Relaxed crystal structures

Ga4SnO7 (Pmn21), relaxed in HSE06:
{"group": "Pmn2_1", "cell": {"a": 13.043, "b": 5.361, "c": 5.132}, "sites": [["Ga", "4b", 0.1202, 0.1699, 0], ["Ga", "4b", 0.244, 0.6783, 0.019], ["Sn", "2a", 0, 0.6664, 0.3303], ["O", "2a", 0, 0.3244, 0.1005], ["O", "4b", 0.1195, 0.8346, 0.0905], ["O", "4b", 0.1454, 0.1819, 0.6578], ["O", "4b", 0.2223, 0.3622, 0.1673]]}

BeGa2SnO6 (Pnma), relaxed in HSE06:
{"group": "Pbnm", "cell": {"a": 4.592, "b": 10.121, "c": 8.486}, "sites": [["Ga", "8d", 0.9895, 0.6296, 0.432], ["Sn", "4c", 0.9888, 0.9068, 0.25], ["Be", "4c", 0.4261, 0.7157, 0.25], ["O", "4c", 0.7726, 0.7163, 0.25], ["O", "4c", 0.2641, 0.5729, 0.25], ["O", "8d", 0.2543, 0.7888, 0.099], ["O", "8d", 0.7238, 0.9669, 0.0787]]}

MgGa2SnO6 (R3), relaxed in HSE06:
{"group": "R3", "cell": {"a": 5.11, "c": 13.727}, "sites": [["Mg", "3a", 0, 0, 0.138], ["Sn", "3a", 0, 0, 0.3486], ["Ga", "3a", 0, 0, 0.6416], ["Ga", "3a", 0, 0, 0.8495], ["O", "9b", 0.3131, -0.0002, 0.2463], ["O", "9b", 0.7102, 0.0035, 0.7453]]}

Be2Ga2SnO7 (Cmc21), relaxed in HSE06:
{"group": "Cmc2_1", "cell": {"a": 5.838, "b": 9.889, "c": 9.32}, "sites": [["Sn", "4a", 0, 0.6737, 0.88], ["Be", "4a", 0, 0.0008, 0.4422], ["Be", "4a", 0, 0.1668, 0.6863], ["Ga", "8b", 0.2528, 0.9138, 0.6854], ["O", "4a", 0, -0.0061, 0.259], ["O", "4a", 0, 0.1569, 0.5076], ["O", "8b", 0.2368, 0.9223, 0.4917], ["O", "4a", 0, 0.5039, 0.7526], ["O", "8b", 0.2371, 0.24, 0.7461]]}

Be2Ga2SnO7 (Cmc21), relaxed in r2SCAN:
{"group": "Cmc2_1", "cell": {"a": 5.838, "b": 9.901, "c": 9.327}, "sites": [["Sn", "4a", 0, 0.6738, 0.88], ["Be", "4a", 0, 0.0009, 0.4419], ["Be", "4a", 0, 0.1666, 0.6859], ["Ga", "8b", 0.2528, 0.9135, 0.6852], ["O", "4a", 0, -0.0061, 0.2589], ["O", "4a", 0, 0.1566, 0.5076], ["O", "8b", 0.2365, 0.9224, 0.4916], ["O", "4a", 0, 0.5037, 0.7526], ["O", "8b", 0.2369, 0.2398, 0.7458]]}

Ga2SnGeO7 (P-1), relaxed in HSE06:
{"group": "P-1", "cell": {"a": 5.498, "b": 7.012, "c": 6.901, "alpha": 64.13, "beta": 103.66, "gamma": 107.63}, "sites": [["Sn", "2i", 0.2315, 0.0904, 0.1391], ["Ge", "2i", 0.2183, 0.5857, 0.1369], ["Ga", "2i", 0.7089, 0.2518, 0.4016], ["Ga", "2i", 0.686, 0.7414, 0.3984], ["O", "2i", 0.1085, 0.8424, 0.0294], ["O", "2i", 0.5613, 0.7302, 0.1176], ["O", "2i", 0.8696, 0.4263, 0.1461], ["O", "2i", 0.3432, 0.3179, 0.2732], ["O", "2i", 0.5448, 0.9884, 0.3336], ["O", "2i", 0.0335, 0.8713, 0.3964], ["O", "2i", 0.282, 0.5628, 0.4345]]}

Be2Ga6Sn3B2O20 (P-1), relaxed in HSE06:
{"group": "P-1", "cell": {"a": 4.559, "b": 10, "c": 7.495, "alpha": 108.29, "beta": 90.15, "gamma": 89.94}, "sites": [["Sn", "1g", 0, 0.5, 0.5], ["Sn", "2i", 0.0077, 0.1596, 0.3013], ["Ga", "2i", 0.5294, 0.3246, 0.7054], ["Ga", "2i", 0.4734, 0.8925, 0.0933], ["Ga", "2i", 0.9902, 0.6171, 0.9409], ["B", "2i", 0.084, 0.1502, 0.7064], ["Be", "2i", 0.567, 0.3559, 0.2851], ["O", "2i", 0.7902, 0.984, 0.2856], ["O", "2i", 0.7501, 0.2407, 0.1172], ["O", "2i", 0.2103, 0.1906, 0.5505], ["O", "2i", 0.2283, 0.8383, 0.2747], ["O", "2i", 0.2951, 0.0645, 0.1062], ["O", "2i", 0.2889, 0.4922, 0.7014], ["O", "2i", 0.2561, 0.2556, 0.8734], ["O", "2i", 0.7262, 0.326, 0.472], ["O", "2i", 0.7779, 0.6478, 0.7115], ["O", "2i", 0.7798, 0.4445, 0.8911]]}

Ga2HfSnO7 (P-1), relaxed in HSE06:
{"group": "P-1", "cell": {"a": 5.694, "b": 7.376, "c": 7.13, "alpha": 62.72, "beta": 103.79, "gamma": 105.57}, "sites": [["Sn", "2i", 0.2365, 0.0754, 0.1483], ["Hf", "2i", 0.2281, 0.5808, 0.1379], ["Ga", "2i", 0.7002, 0.2921, 0.4118], ["Ga", "2i", 0.7295, 0.771, 0.3659], ["O", "2i", 0.0985, 0.8515, 0.0229], ["O", "2i", 0.5851, 0.7487, 0.1097], ["O", "2i", 0.8675, 0.412, 0.1647], ["O", "2i", 0.3728, 0.3103, 0.2462], ["O", "2i", 0.507, 0.9193, 0.3557], ["O", "2i", 0.058, 0.8752, 0.4052], ["O", "2i", 0.2586, 0.5143, 0.4633]]}

Be2Ga4Sn2SiO14 (P1), relaxed in HSE06:
{"group": "P1", "cell": {"a": 7.433, "b": 7.494, "c": 4.548, "alpha": 90.64, "beta": 89.67, "gamma": 119.32}, "sites": [["Si", "1a", -0.0013, 0.0059, 0.5008], ["Sn", "1a", 0.1245, 0.3892, -0.0017], ["Ga", "1a", 0.6132, 0.737, 0.0103], ["Ga", "1a", 0.2755, 0.9012, -0.0032], ["Sn", "1a", 0.8803, 0.5855, 0.4967], ["Ga", "1a", 0.4129, 0.2969, 0.5029], ["Ga", "1a", 0.6799, 0.0968, 0.5033], ["Be", "1a", 0.3423, 0.6735, 0.573], ["Be", "1a", 0.6555, 0.325, 0.0598], ["O", "1a", 0.3354, 0.666, 0.2265], ["O", "1a", 0.4904, 0.1199, 0.2274], ["O", "1a", 0.6224, 0.5063, 0.2209], ["O", "1a", 0.8753, 0.3708, 0.2132], ["O", "1a", 0.7798, 0.9527, 0.2759], ["O", "1a", 0.055, 0.8393, 0.2716], ["O", "1a", 0.1714, 0.2177, 0.2817], ["O", "1a", 0.6596, 0.3262, 0.7129], ["O", "1a", 0.4965, 0.8832, 0.7516], ["O", "1a", 0.3885, 0.5021, 0.7374], ["O", "1a", 0.1209, 0.6232, 0.7442], ["O", "1a", 0.219, 0.0632, 0.723], ["O", "1a", 0.9359, 0.1688, 0.7091], ["O", "1a", 0.8325, 0.7872, 0.7251]]}

Ga4HfSn2GeO14 (P1), relaxed in HSE06:
{"group": "P1", "cell": {"a": 5.572, "b": 7.153, "c": 6.983, "alpha": 63.88, "beta": 102.8, "gamma": 107.34}, "sites": [["Sn", "1a", 0.229, 0.086, 0.141], ["Sn", "1a", 0.7744, 0.9165, 0.8567], ["Hf", "1a", 0.2234, 0.5822, 0.1389], ["Ge", "1a", 0.7773, 0.41, 0.8602], ["Ga", "1a", 0.6968, 0.2299, 0.4006], ["Ga", "1a", 0.3003, 0.7421, 0.595], ["Ga", "1a", 0.7041, 0.7366, 0.4058], ["Ga", "1a", 0.3161, 0.251, 0.6135], ["O", "1a", 0.1102, 0.8579, 0.0201], ["O", "1a", 0.5955, 0.7338, 0.1242], ["O", "1a", 0.8484, 0.4054, 0.1432], ["O", "1a", 0.3595, 0.2975, 0.2831], ["O", "1a", 0.535, 0.9639, 0.3418], ["O", "1a", 0.0425, 0.8687, 0.3998], ["O", "1a", 0.2749, 0.5471, 0.4547], ["O", "1a", 0.8971, 0.1612, 0.9655], ["O", "1a", 0.4389, 0.2616, 0.8877], ["O", "1a", 0.1197, 0.5715, 0.8374], ["O", "1a", 0.6607, 0.6806, 0.7336], ["O", "1a", 0.4608, 0.0091, 0.6697], ["O", "1a", 0.9658, 0.1284, 0.5963], ["O", "1a", 0.7082, 0.4338, 0.5684]]}

Be2Ga4Sn2GeO14 (P1), relaxed in HSE06:
{"group": "P1", "cell": {"a": 7.532, "b": 7.519, "c": 4.573, "alpha": 90.18, "beta": 89.73, "gamma": 119.77}, "sites": [["Ge", "1a", 0.0052, 0, 0.4982], ["Sn", "1a", 0.1131, 0.3905, -0.0003], ["Sn", "1a", 0.6118, 0.7302, 0.0013], ["Ga", "1a", 0.2738, 0.8988, 0.0027], ["Ga", "1a", 0.8892, 0.5809, 0.4992], ["Ga", "1a", 0.4234, 0.3023, 0.5029], ["Ga", "1a", 0.688, 0.114, 0.5039], ["Be", "1a", 0.3307, 0.6741, 0.5691], ["Be", "1a", 0.6622, 0.3303, 0.0608], ["O", "1a", 0.3337, 0.6679, 0.2232], ["O", "1a", 0.4927, 0.1199, 0.2252], ["O", "1a", 0.6249, 0.5041, 0.2266], ["O", "1a", 0.8746, 0.3732, 0.2284], ["O", "1a", 0.7767, 0.96, 0.2725], ["O", "1a", 0.0506, 0.8206, 0.2655], ["O", "1a", 0.1838, 0.2303, 0.2752], ["O", "1a", 0.6678, 0.3352, 0.7132], ["O", "1a", 0.4973, 0.8844, 0.7402], ["O", "1a", 0.3815, 0.501, 0.7334], ["O", "1a", 0.1178, 0.6214, 0.7374], ["O", "1a", 0.2346, 0.0667, 0.7268], ["O", "1a", 0.9308, 0.1655, 0.7215], ["O", "1a", 0.8311, 0.7658, 0.7156]]}

Be2Ga4Sn2SiO14 (P21), relaxed in HSE06:
{"group": "P2_1", "cell": {"a": 10.092, "b": 4.658, "c": 10.445, "beta": 105.71}, "sites": [["Ga", "2a", 0.0621, 0.015, 0.1398], ["Ga", "2a", 0.0882, 0.4545, 0.4248], ["Ga", "2a", 0.821, 0.99, 0.2891], ["Ga", "2a", 0.4227, 0.51, 0.5805], ["Sn", "2a", 0.4487, 0.9929, 0.8619], ["Sn", "2a", 0.6883, 0.0074, 0.7143], ["Si", "2a", 0.8809, 0.5583, 0.143], ["Be", "2a", 0.7764, 0.4105, 0.4369], ["Be", "2a", 0.6295, 0.4466, 0.8596], ["O", "2a", 0.2273, 0.8182, 0.1556], ["O", "2a", 0.06, 0.1951, 0.9725], ["O", "2a", 0.9796, 0.7314, 0.2748], ["O", "2a", 0.1415, 0.2795, 0.2792], ["O", "2a", 0.9249, 0.2411, 0.4337], ["O", "2a", 0.882, 0.2133, 0.1525], ["O", "2a", 0.2655, 0.7071, 0.4487], ["O", "2a", 0.2662, 0.2014, 0.8499], ["O", "2a", 0.4297, 0.8034, 0.0262], ["O", "2a", 0.516, 0.2719, 0.727], ["O", "2a", 0.3312, 0.7451, 0.7021], ["O", "2a", 0.5582, 0.7855, 0.5665], ["O", "2a", 0.6174, 0.7797, 0.8479], ["O", "2a", 0.2161, 0.2478, 0.5718]]}

Be2Ga4Sn2SiO14 (P31), relaxed in HSE06:
{"group": "P3_1", "cell": {"a": 7.464, "c": 13.689}, "sites": [["Si", "3a", 0.002, -0.0001, 0.1662], ["Sn", "3a", 0.1129, 0.384, 0.0003], ["Sn", "3a", 0.614, 0.734, 0.0005], ["Ga", "3a", 0.263, 0.9003, -0.0002], ["Ga", "3a", 0.889, 0.5815, 0.1656], ["Ga", "3a", 0.4203, 0.3019, 0.1684], ["Ga", "3a", 0.6962, 0.1171, 0.1671], ["Be", "3a", 0.3278, 0.6738, 0.8576], ["Be", "3a", 0.6587, 0.3264, 0.0202], ["O", "3a", 0.3328, 0.6568, 0.0759], ["O", "3a", 0.4895, 0.1155, 0.0749], ["O", "3a", 0.6241, 0.5029, 0.0752], ["O", "3a", 0.874, 0.3704, 0.0759], ["O", "3a", 0.7858, 0.9598, 0.093], ["O", "3a", 0.0472, 0.8279, 0.0919], ["O", "3a", 0.1743, 0.2163, 0.0936], ["O", "3a", 0.6656, 0.3325, 0.9043], ["O", "3a", 0.4961, 0.8862, 0.9139], ["O", "3a", 0.3803, 0.5002, 0.9106], ["O", "3a", 0.1138, 0.6214, 0.9155], ["O", "3a", 0.221, 0.0626, 0.9056], ["O", "3a", 0.9348, 0.1598, 0.9042], ["O", "3a", 0.8372, 0.7771, 0.9054]]}
